Relaxed crystal structures

Mn2TiAl (Fm-3m), relaxed in revTPSS:
{"group": "Fm-3m", "cell": {"a": 5.9}, "sites": [["Ti", "4a", 0, 0, 0], ["Al", "4b", 0.5, 0.5, 0.5], ["Mn", "8c", 0.25, 0.25, 0.25]]}
